Relaxed structures: amorphous Ta1O2.14N0.24 on 4H-SiC

The learned potential PET-MAD made the insulator by melting and quenching. DFT then relaxed each cell, the stacks only partly.

A periodic stack with two interfaces, and hydrogen caps where the channel is cut (C120H24N8O70Si120Ta28), relaxed in r2SCAN:
370
Lattice="9.2284 5.328 0 -9.2284 5.328 0 0 0 45.9963" pbc="T T T"
Si -1.485 2.672 0.027
Si -3.047 5.287 0.005
Si 6.12 5.319 0.011
Si 1.582 2.668 0.066
Si -4.587 7.984 0.12
C -3.081 1.797 0.535
C -7.681 4.463 0.544
C -4.605 4.444 0.614
C 1.531 4.454 0.596
C 7.693 4.459 0.578
C -3.04 7.083 0.615
C -0.021 7.131 0.585
C 3.055 7.109 0.64
C 0.027 1.788 0.667
C 3.095 1.791 0.69
C -1.514 4.434 0.654
C 4.608 4.441 0.668
Si -3.079 1.781 2.486
Si 0.005 1.777 2.533
Si 3.079 1.777 2.545
Si -7.688 4.443 2.484
Si -4.614 4.439 2.505
Si -1.532 4.438 2.525
Si 1.536 4.444 2.505
Si 4.61 4.442 2.531
Si -3.061 7.097 2.508
Si -0.008 7.11 2.493
Si 3.07 7.104 2.511
Si -1.536 9.766 2.489
C -1.538 0.888 3.142
C 1.538 0.888 3.142
C -6.152 3.552 3.142
C -3.076 3.552 3.142
C 0 3.552 3.142
C 3.076 3.552 3.142
C 6.152 3.552 3.142
C -4.614 6.216 3.142
C -1.538 6.216 3.142
C 1.538 6.216 3.142
C 4.614 6.216 3.142
C 0 8.88 3.142
Si -1.538 0.888 5.036
Si 1.538 0.888 5.036
Si -6.152 3.552 5.036
Si -3.076 3.552 5.036
Si 0 3.552 5.036
Si 3.076 3.552 5.036
Si 6.152 3.552 5.036
Si -4.614 6.216 5.036
Si -1.538 6.216 5.036
Si 1.538 6.216 5.036
Si 4.614 6.216 5.036
Si 0 8.88 5.036
C -3.076 1.776 5.666
C 0 1.776 5.666
C 3.076 1.776 5.666
C -7.69 4.44 5.666
C -4.614 4.44 5.666
C -1.538 4.44 5.666
C 1.538 4.44 5.666
C 4.614 4.44 5.666
C 7.69 4.44 5.666
C -3.076 7.104 5.666
C 0 7.104 5.666
C 3.076 7.104 5.666
Si -3.076 1.776 7.554
Si 0 1.776 7.554
Si 3.076 1.776 7.554
Si -7.69 4.44 7.554
Si -4.614 4.44 7.554
Si -1.538 4.44 7.554
Si 1.538 4.44 7.554
Si 4.614 4.44 7.554
Si 7.69 4.44 7.554
Si -3.076 7.104 7.554
Si 0 7.104 7.554
Si 3.076 7.104 7.554
C 0 0 8.178
C -4.614 2.664 8.178
C -1.538 2.664 8.178
C 1.538 2.664 8.178
C 4.614 2.664 8.178
C -6.152 5.328 8.178
C -3.076 5.328 8.178
C 0 5.328 8.178
C 3.076 5.328 8.178
C 6.152 5.328 8.178
C -1.538 7.992 8.178
C 1.538 7.992 8.178
Si 0 0 10.071
Si -4.614 2.664 10.071
Si -1.538 2.664 10.071
Si 1.538 2.664 10.071
Si 4.614 2.664 10.071
Si -6.152 5.328 10.071
Si -3.076 5.328 10.071
Si 0 5.328 10.071
Si 3.076 5.328 10.071
Si 6.152 5.328 10.071
Si -1.538 7.992 10.071
Si 1.538 7.992 10.071
C -3.076 1.776 10.702
C 0 1.776 10.702
C 3.076 1.776 10.702
C -7.69 4.44 10.702
C -4.614 4.44 10.702
C -1.538 4.44 10.702
C 1.538 4.44 10.702
C 4.614 4.44 10.702
C 7.69 4.44 10.702
C -3.076 7.104 10.702
C 0 7.104 10.702
C 3.076 7.104 10.702
H -3.076 1.776 11.772
H 0 1.776 11.772
H 3.076 1.776 11.772
H -7.69 4.44 11.772
H -4.614 4.44 11.772
H -1.538 4.44 11.772
H 1.538 4.44 11.772
H 4.614 4.44 11.772
H 7.69 4.44 11.772
H -3.076 7.104 11.772
H 0 7.104 11.772
H 3.076 7.104 11.772
H -3.076 1.776 15.632
H 0 1.776 15.632
H 3.076 1.776 15.632
H -7.69 4.44 15.632
H -4.614 4.44 15.632
H -1.538 4.44 15.632
H 1.538 4.44 15.632
H 4.614 4.44 15.632
H 7.69 4.44 15.632
H -3.076 7.104 15.632
H 0 7.104 15.632
H 3.076 7.104 15.632
C -3.076 1.776 16.702
C 0 1.776 16.702
C 3.076 1.776 16.702
C -7.69 4.44 16.702
C -4.614 4.44 16.702
C -1.538 4.44 16.702
C 1.538 4.44 16.702
C 4.614 4.44 16.702
C 7.69 4.44 16.702
C -3.076 7.104 16.702
C 0 7.104 16.702
C 3.076 7.104 16.702
Si 0 0 17.333
Si -4.614 2.664 17.333
Si -1.538 2.664 17.333
Si 1.538 2.664 17.333
Si 4.614 2.664 17.333
Si -6.152 5.328 17.333
Si -3.076 5.328 17.333
Si 0 5.328 17.333
Si 3.076 5.328 17.333
Si 6.152 5.328 17.333
Si -1.538 7.992 17.333
Si 1.538 7.992 17.333
C 0 0 19.227
C -4.614 2.664 19.227
C -1.538 2.664 19.227
C 1.538 2.664 19.227
C 4.614 2.664 19.227
C -6.152 5.328 19.227
C -3.076 5.328 19.227
C 0 5.328 19.227
C 3.076 5.328 19.227
C 6.152 5.328 19.227
C -1.538 7.992 19.227
C 1.538 7.992 19.227
Si -3.076 1.776 19.85
Si 0 1.776 19.85
Si 3.076 1.776 19.85
Si -7.69 4.44 19.85
Si -4.614 4.44 19.85
Si -1.538 4.44 19.85
Si 1.538 4.44 19.85
Si 4.614 4.44 19.85
Si 7.69 4.44 19.85
Si -3.076 7.104 19.85
Si 0 7.104 19.85
Si 3.076 7.104 19.85
C -3.076 1.776 21.738
C 0 1.776 21.738
C 3.076 1.776 21.738
C -7.69 4.44 21.738
C -4.614 4.44 21.738
C -1.538 4.44 21.738
C 1.538 4.44 21.738
C 4.614 4.44 21.738
C 7.69 4.44 21.738
C -3.076 7.104 21.738
C 0 7.104 21.738
C 3.076 7.104 21.738
Si -1.538 0.888 22.369
Si 1.538 0.888 22.369
Si -6.152 3.552 22.369
Si -3.076 3.552 22.369
Si 0 3.552 22.369
Si 3.076 3.552 22.369
Si 6.152 3.552 22.369
Si -4.614 6.216 22.369
Si -1.538 6.216 22.369
Si 1.538 6.216 22.369
Si 4.614 6.216 22.369
Si 0 8.88 22.369
C -1.538 0.888 24.262
C 1.538 0.888 24.262
C -6.152 3.552 24.262
C -3.076 3.552 24.262
C 0 3.552 24.262
C 3.076 3.552 24.262
C 6.152 3.552 24.262
C -4.614 6.216 24.262
C -1.538 6.216 24.262
C 1.538 6.216 24.262
C 4.614 6.216 24.262
C 0 8.88 24.262
Si 0.001 1.776 24.894
Si -4.615 4.438 24.87
Si -1.537 4.44 24.906
Si 1.533 4.437 24.887
Si 4.611 4.44 24.892
Si -6.147 7.099 24.886
Si -3.081 7.101 24.887
Si -0.004 7.106 24.907
Si 3.072 7.1 24.894
Si 6.152 7.098 24.887
Si -1.535 9.761 24.887
Si 1.534 9.764 24.924
C -4.618 4.42 26.729
C -0.001 1.774 26.786
C -1.544 4.439 26.827
C 1.519 4.424 26.759
C 4.601 4.437 26.791
C -6.144 7.086 26.772
C -3.096 7.09 26.774
C -0.02 7.104 26.807
C 3.063 7.088 26.79
C 6.148 7.082 26.786
C -1.537 9.745 26.762
C 1.526 9.758 26.87
Si 4.604 7.977 27.342
Si 1.549 2.647 27.376
Si -1.543 2.657 27.397
Si -6.131 5.314 27.408
Si -3.103 5.32 27.399
Si 0.003 5.326 27.431
Si 3.042 5.307 27.407
Si 6.16 5.292 27.381
Si 9.195 5.331 27.438
Si -4.622 7.985 27.385
Si -1.573 7.976 27.411
Si 1.527 7.959 27.463
O -1.592 2.536 29.045
O 1.726 2.62 29.006
O -4.622 2.748 29.01
O 2.887 5.231 29.037
O 6.292 5.194 29.028
O -5.934 5.258 29.037
O -3.247 5.287 29.033
O -0.241 0.143 29.059
O 4.612 2.769 29.056
O 0.108 5.427 29.062
O 1.543 7.75 29.094
O -1.808 7.976 29.052
Ta -4.585 4.297 30.04
Ta -1.583 1.009 30.172
Ta 2.894 3.395 30.303
Ta 1.354 6.233 30.308
Ta -3.042 8.695 30.339
O 4.594 4.47 30.895
O 5.935 6.728 31.143
O 1.646 4.465 31.155
O 7.456 4.472 31.268
O -3.168 4.097 31.42
O 3.03 6.708 31.39
O -5.794 4.173 31.495
O 3.224 2.152 31.599
O -0.588 1.309 31.705
O 0.238 6.809 31.691
O -3.408 7.607 31.784
Ta 4.567 6.055 32.18
O 1.087 9.785 32.394
Ta 8.694 5.024 32.888
Ta -3.044 4.501 33.231
O -1.567 5.581 33.238
Ta -6.379 3.727 33.261
O 4.001 4.394 33.288
Ta -4.814 7.663 33.345
O -4.546 5.614 33.507
N 4.413 7.827 33.525
O 6.335 5.809 33.706
Ta 0.07 6.662 33.673
O 1.663 7.721 33.815
O -0.94 8.603 33.785
O 1.194 5.188 34.229
O 0.035 0.772 34.311
N 2.669 2.462 34.405
O -2.612 3.288 34.622
N -3.581 8.006 34.738
O -6.779 4.883 34.757
Ta 5.62 6.932 34.948
Ta 2.754 4.487 35.003
Ta 1.641 1.145 35.375
O -0.673 6.743 35.444
O 4.046 5.885 35.451
Ta -1.923 8.157 35.624
O -1.395 9.841 36.339
O 6.508 6.801 36.722
O 0.186 1.338 36.848
N 2.32 3.945 36.77
O -6.387 6.517 36.901
O -2.403 7.479 37.374
Ta 7.888 5.915 37.64
Ta 2.764 2.648 38.071
O 4.473 3.259 38.731
O 7.155 4.316 38.789
Ta -3.076 7.872 39.08
O -9.021 5.249 39.212
O 1.404 2.469 39.372
O -5.911 6.246 39.361
O -2.035 1.33 39.515
O -3.386 6.066 39.555
O -4.196 3.241 39.83
Ta -4.796 4.954 40.312
Ta -7.683 6.069 40.307
Ta 7.933 4.705 40.604
O -6.66 4.519 40.808
O -2.277 8.311 40.8
Ta 5.957 7.204 40.965
O -0.062 0.832 41.544
O 4.306 6.762 41.743
O -0.13 8.891 41.746
N 6.6 5.409 41.798
O -2.609 3.236 42.033
O 2.111 1.635 42.097
N 4.652 3.097 42.1
O -4.472 5.576 42.052
O -1.245 6.064 42.086
O 1.506 6.687 42.151
O -0.027 3.51 42.352
Ta -0.081 7.41 42.883
Ta 6.129 3.84 43.037
Ta -5.396 6.971 43.008
Ta -1.518 4.509 43.096
Ta 0.354 1.869 43.195
Ta 3.092 6.887 43.262
N -1.596 8.123 44.103
O -0.01 0.33 44.333
O -0.174 5.443 44.333
N 3.097 5.392 44.27
O 1.454 7.891 44.307
O 4.273 8.029 44.339
O 1.696 2.561 44.402
O -1.194 2.753 44.37
O -2.867 5.078 44.369
O 5.972 5.162 44.383
O -5.949 5.624 44.38
O -4.461 7.942 44.482
Si -1.559 8.021 45.866
Si -0.002 0.049 45.968
Si 3.083 5.327 45.966
Si -6.108 5.376 45.977
Si -0.012 5.353 45.986
Si 1.522 7.995 45.986
Si 4.557 8.013 45.956

A periodic stack with two interfaces, and hydrogen caps where the channel is cut (C120H24N8O70Si120Ta28), relaxed in r2SCAN:
370
Lattice="9.2284 5.328 0 -9.2284 5.328 0 0 0 44.8265" pbc="T T T"
Si -1.572 2.654 0.027
Si 3.066 5.29 0.023
Si 9.179 5.32 0.021
Si 1.536 7.968 0.029
Si -4.586 2.65 0.064
Si -0.031 5.32 0.128
Si 6.12 5.294 0.077
C 3.037 1.758 0.478
C -0.029 1.766 0.627
C -4.615 4.444 0.613
C -1.582 4.433 0.642
C -3.079 7.123 0.606
C 3.082 7.089 0.611
C 1.505 9.753 0.608
C 1.522 4.432 0.65
C 4.587 4.405 0.654
C 0.001 7.104 0.66
C 6.15 7.076 0.668
C -1.557 9.746 0.65
Si -0.005 1.774 2.514
Si 3.068 1.772 2.464
Si -4.612 4.445 2.509
Si -1.552 4.437 2.526
Si 1.539 4.435 2.526
Si 4.61 4.428 2.527
Si -3.075 7.111 2.502
Si -0.001 7.11 2.533
Si 3.077 7.099 2.516
Si 6.156 7.099 2.538
Si -1.541 9.759 2.524
Si 1.531 9.766 2.508
C -1.538 0.888 3.142
C 1.538 0.888 3.142
C -6.152 3.552 3.142
C -3.076 3.552 3.142
C 0 3.552 3.142
C 3.076 3.552 3.142
C 6.152 3.552 3.142
C -4.614 6.216 3.142
C -1.538 6.216 3.142
C 1.538 6.216 3.142
C 4.614 6.216 3.142
C 0 8.88 3.142
Si -1.538 0.888 5.036
Si 1.538 0.888 5.036
Si -6.152 3.552 5.036
Si -3.076 3.552 5.036
Si 0 3.552 5.036
Si 3.076 3.552 5.036
Si 6.152 3.552 5.036
Si -4.614 6.216 5.036
Si -1.538 6.216 5.036
Si 1.538 6.216 5.036
Si 4.614 6.216 5.036
Si 0 8.88 5.036
C -3.076 1.776 5.666
C 0 1.776 5.666
C 3.076 1.776 5.666
C -7.69 4.44 5.666
C -4.614 4.44 5.666
C -1.538 4.44 5.666
C 1.538 4.44 5.666
C 4.614 4.44 5.666
C 7.69 4.44 5.666
C -3.076 7.104 5.666
C 0 7.104 5.666
C 3.076 7.104 5.666
Si -3.076 1.776 7.554
Si 0 1.776 7.554
Si 3.076 1.776 7.554
Si -7.69 4.44 7.554
Si -4.614 4.44 7.554
Si -1.538 4.44 7.554
Si 1.538 4.44 7.554
Si 4.614 4.44 7.554
Si 7.69 4.44 7.554
Si -3.076 7.104 7.554
Si 0 7.104 7.554
Si 3.076 7.104 7.554
C 0 0 8.178
C -4.614 2.664 8.178
C -1.538 2.664 8.178
C 1.538 2.664 8.178
C 4.614 2.664 8.178
C -6.152 5.328 8.178
C -3.076 5.328 8.178
C 0 5.328 8.178
C 3.076 5.328 8.178
C 6.152 5.328 8.178
C -1.538 7.992 8.178
C 1.538 7.992 8.178
Si 0 0 10.071
Si -4.614 2.664 10.071
Si -1.538 2.664 10.071
Si 1.538 2.664 10.071
Si 4.614 2.664 10.071
Si -6.152 5.328 10.071
Si -3.076 5.328 10.071
Si 0 5.328 10.071
Si 3.076 5.328 10.071
Si 6.152 5.328 10.071
Si -1.538 7.992 10.071
Si 1.538 7.992 10.071
C -3.076 1.776 10.702
C 0 1.776 10.702
C 3.076 1.776 10.702
C -7.69 4.44 10.702
C -4.614 4.44 10.702
C -1.538 4.44 10.702
C 1.538 4.44 10.702
C 4.614 4.44 10.702
C 7.69 4.44 10.702
C -3.076 7.104 10.702
C 0 7.104 10.702
C 3.076 7.104 10.702
H -3.076 1.776 11.772
H 0 1.776 11.772
H 3.076 1.776 11.772
H -7.69 4.44 11.772
H -4.614 4.44 11.772
H -1.538 4.44 11.772
H 1.538 4.44 11.772
H 4.614 4.44 11.772
H 7.69 4.44 11.772
H -3.076 7.104 11.772
H 0 7.104 11.772
H 3.076 7.104 11.772
H -3.076 1.776 15.632
H 0 1.776 15.632
H 3.076 1.776 15.632
H -7.69 4.44 15.632
H -4.614 4.44 15.632
H -1.538 4.44 15.632
H 1.538 4.44 15.632
H 4.614 4.44 15.632
H 7.69 4.44 15.632
H -3.076 7.104 15.632
H 0 7.104 15.632
H 3.076 7.104 15.632
C -3.076 1.776 16.702
C 0 1.776 16.702
C 3.076 1.776 16.702
C -7.69 4.44 16.702
C -4.614 4.44 16.702
C -1.538 4.44 16.702
C 1.538 4.44 16.702
C 4.614 4.44 16.702
C 7.69 4.44 16.702
C -3.076 7.104 16.702
C 0 7.104 16.702
C 3.076 7.104 16.702
Si 0 0 17.333
Si -4.614 2.664 17.333
Si -1.538 2.664 17.333
Si 1.538 2.664 17.333
Si 4.614 2.664 17.333
Si -6.152 5.328 17.333
Si -3.076 5.328 17.333
Si 0 5.328 17.333
Si 3.076 5.328 17.333
Si 6.152 5.328 17.333
Si -1.538 7.992 17.333
Si 1.538 7.992 17.333
C 0 0 19.227
C -4.614 2.664 19.227
C -1.538 2.664 19.227
C 1.538 2.664 19.227
C 4.614 2.664 19.227
C -6.152 5.328 19.227
C -3.076 5.328 19.227
C 0 5.328 19.227
C 3.076 5.328 19.227
C 6.152 5.328 19.227
C -1.538 7.992 19.227
C 1.538 7.992 19.227
Si -3.076 1.776 19.85
Si 0 1.776 19.85
Si 3.076 1.776 19.85
Si -7.69 4.44 19.85
Si -4.614 4.44 19.85
Si -1.538 4.44 19.85
Si 1.538 4.44 19.85
Si 4.614 4.44 19.85
Si 7.69 4.44 19.85
Si -3.076 7.104 19.85
Si 0 7.104 19.85
Si 3.076 7.104 19.85
C -3.076 1.776 21.738
C 0 1.776 21.738
C 3.076 1.776 21.738
C -7.69 4.44 21.738
C -4.614 4.44 21.738
C -1.538 4.44 21.738
C 1.538 4.44 21.738
C 4.614 4.44 21.738
C 7.69 4.44 21.738
C -3.076 7.104 21.738
C 0 7.104 21.738
C 3.076 7.104 21.738
Si -1.538 0.888 22.368
Si 1.538 0.888 22.368
Si -6.152 3.552 22.368
Si -3.076 3.552 22.368
Si 0 3.552 22.368
Si 3.076 3.552 22.368
Si 6.152 3.552 22.368
Si -4.614 6.216 22.368
Si -1.538 6.216 22.368
Si 1.538 6.216 22.368
Si 4.614 6.216 22.368
Si 0 8.88 22.368
C -1.538 0.888 24.262
C 1.538 0.888 24.262
C -6.152 3.552 24.262
C -3.076 3.552 24.262
C 0 3.552 24.262
C 3.076 3.552 24.262
C 6.152 3.552 24.262
C -4.614 6.216 24.262
C -1.538 6.216 24.262
C 1.538 6.216 24.262
C 4.614 6.216 24.262
C 0 8.88 24.262
Si 0.013 1.767 24.884
Si 3.074 1.775 24.879
Si -7.694 4.443 24.873
Si -4.61 4.434 24.911
Si -1.535 4.449 24.881
Si 1.547 4.444 24.893
Si 4.618 4.443 24.927
Si 7.693 4.441 24.89
Si -3.071 7.107 24.879
Si -0.006 7.104 24.909
Si 3.083 7.104 24.906
Si 6.151 7.102 24.878
C -3.055 1.784 26.744
C -7.691 4.448 26.736
C -3.062 7.116 26.737
C 0.044 1.764 26.772
C -4.595 4.431 26.845
C -1.521 4.462 26.759
C 1.568 4.456 26.77
C 7.707 4.455 26.76
C -6.15 7.1 26.755
C -0.007 7.112 26.816
C 3.1 7.119 26.802
C 4.637 4.452 26.872
Si -1.493 2.671 27.284
Si 1.561 2.689 27.378
Si -6.168 5.317 27.354
Si 0.028 5.325 27.397
Si -3.046 5.364 27.389
Si 6.212 5.359 27.421
Si -4.601 7.96 27.374
Si -1.561 8.03 27.447
Si 1.543 8.011 27.364
Si 0.008 10.637 27.418
Si 3.082 5.362 27.496
Si 4.657 7.96 27.451
O -1.411 2.649 28.888
O 1.678 2.783 29.044
O 0.144 5.209 29.031
O -6.332 5.336 29.012
O -2.982 5.539 29.024
O -4.658 7.691 28.997
O 1.534 8.168 28.974
O 6.422 5.537 29.063
O 4.805 7.775 29.118
N -1.792 8.194 29.14
O -0.016 10.482 29.079
N 2.985 5.51 29.214
Ta -2.62 2.369 30.321
Ta 1.367 4.494 30.325
Ta -6.097 6.951 30.29
Ta -2.823 6.971 30.299
Ta 7.579 4.58 30.427
Ta 1.545 9.491 30.395
Ta 3.613 6.605 30.705
O -2.282 3.941 31.1
O 2.739 3.262 31.158
O -7.28 5.843 31.253
O 2.719 8.363 31.254
O -2.901 8.804 31.349
O -0.069 9.216 31.3
N -4.558 6.89 31.431
O 0.125 3.964 31.538
N 7.286 6.246 31.542
O -1.563 6.352 31.517
O 4.53 5.143 31.568
O 1.987 5.972 31.615
O 5.12 7.592 31.565
Ta 4.458 3.352 32.445
Ta -1.341 4.845 32.729
O 2.897 4.361 33.323
Ta 6.199 6.88 33.25
O -2.213 3.148 33.533
O 0.135 5.373 33.614
Ta 2.51 6.274 33.735
O -2.913 5.606 33.774
N 4.286 6.84 33.772
N 3.342 2.03 33.918
O -3.604 8.36 33.899
O 0.51 2.438 34.724
Ta -4.188 6.585 34.673
Ta 2.225 3.257 34.805
O 7.318 6.126 34.787
O 1.58 7.378 34.981
O 2.776 5.259 35.44
O -5.474 5.256 35.526
Ta -0.517 1.372 35.925
O -8.213 5.518 36.084
O 0.476 5.139 36.157
O -3.532 6.918 36.388
O 2.661 2.953 36.615
O -1.119 3.047 36.703
Ta 1.907 6.543 36.717
Ta -6.559 4.878 36.976
O 2.741 8.313 37.081
Ta -0.455 4.568 37.628
O -0.718 0.923 37.937
O 3.014 5.357 37.972
O -4.975 5.327 38.061
N 0.5 6.601 38.135
O -2.094 5.292 38.256
Ta -3.571 6.575 38.28
Ta 2.816 3.59 38.428
O -7.201 6.477 38.386
O -1.989 7.993 38.413
O 0.81 9.45 38.406
O 4.505 2.787 38.56
O 0.842 3.684 38.68
Ta -0.295 8.009 39.069
Ta 0.52 0.578 39.262
O -3.703 6.426 40.391
O 3.15 3.885 40.52
O -0.569 9.726 40.456
O 0.278 1.987 40.685
O -7.243 5.06 40.677
O -1.213 7.004 40.76
O 1.382 7.743 40.778
O -4.856 3.479 40.886
O -1.996 3.634 41.005
O 0.531 5.01 41.096
O 4.631 6.244 41.124
O 6.026 3.7 41.22
O 7.079 6.351 41.198
Ta -3.365 2.471 41.675
Ta 2.672 9.096 41.651
Ta -0.189 3.379 41.786
Ta 4.27 4.57 41.772
Ta -3.027 7.107 41.919
Ta 7.632 4.738 41.964
Ta 0.234 6.735 41.957
N -1.365 7.975 43.016
O -4.505 8.031 43.089
O -1.652 2.707 43.2
O 1.114 2.86 43.164
O -6.202 4.918 43.166
O 3.114 5.139 43.217
O 8.99 5.299 43.209
O -3.114 5.597 43.151
O 1.542 7.876 43.183
O -4.433 2.624 43.266
O 6.059 5.204 43.272
O -0.138 5.362 43.334
Si 1.45 2.685 44.76
Si -6.18 5.256 44.767
Si -3.093 5.363 44.803
Si -4.621 7.983 44.775
Si -1.509 7.988 44.777
